Relaxed structures: PdAu2In6

The Pd and Au atoms of PdAu2In6 were arranged in different patterns on the sites that they share. All patterns used one cell of 18 atoms with 6 of these sites, and the atoms and the lattice relaxed.

PdAu2In6 (C2/m), Immm order, relaxed in r2SCAN (VASP):
{"group": "C2/m", "cell": {"a": 7.986, "b": 13.774, "c": 4.596, "beta": 125.0}, "sites": [["Au", "4g", 0, 0.3332, 0], ["In", "4i", 0.2403, 0, 0.7394], ["In", "8j", 0.2466, 0.1629, 0.2476], ["Pd", "2a", 0, 0, 0]]}

PdAu2In6 (C2/m), Immm order, relaxed in PBEsol (GPAW):
{"group": "C2/m", "cell": {"a": 7.914, "b": 13.658, "c": 4.559, "beta": 124.99}, "sites": [["Au", "4g", 0, 0.3333, 0], ["In", "4i", 0.2402, 0, 0.7392], ["In", "8j", 0.2465, 0.1629, 0.2475], ["Pd", "2a", 0, 0, 0]]}

PdAu2In6 (C2/c), relaxed in PBEsol (GPAW):
{"group": "C2/c", "cell": {"a": 7.908, "b": 13.672, "c": 7.922, "beta": 109.49}, "sites": [["Au", "4e", 0, 0.2508, 0.25], ["Au", "4e", 0, 0.4163, 0.75], ["In", "8f", 0.1192, 0.0805, 0.1201], ["In", "8f", 0.1226, 0.2467, 0.6262], ["In", "8f", 0.1332, 0.4176, 0.126], ["Pd", "4e", 0, 0.0829, 0.75]]}

PdAu2In6 (C2/m), C2/m order, relaxed in PBEsol (GPAW):
{"group": "C2/m", "cell": {"a": 7.909, "b": 13.667, "c": 7.929, "beta": 109.56}, "sites": [["Au", "2a", 0, 0, 0], ["Au", "2d", 0, 0.5, 0.5], ["Au", "4h", 0, 0.1669, 0.5], ["In", "4i", 0.1208, 0.5, 0.8809], ["In", "4i", 0.1253, 0, 0.3725], ["In", "8j", 0.1217, 0.333, 0.3651], ["In", "8j", 0.1304, 0.1697, 0.8805], ["Pd", "4g", 0, 0.3332, 0]]}
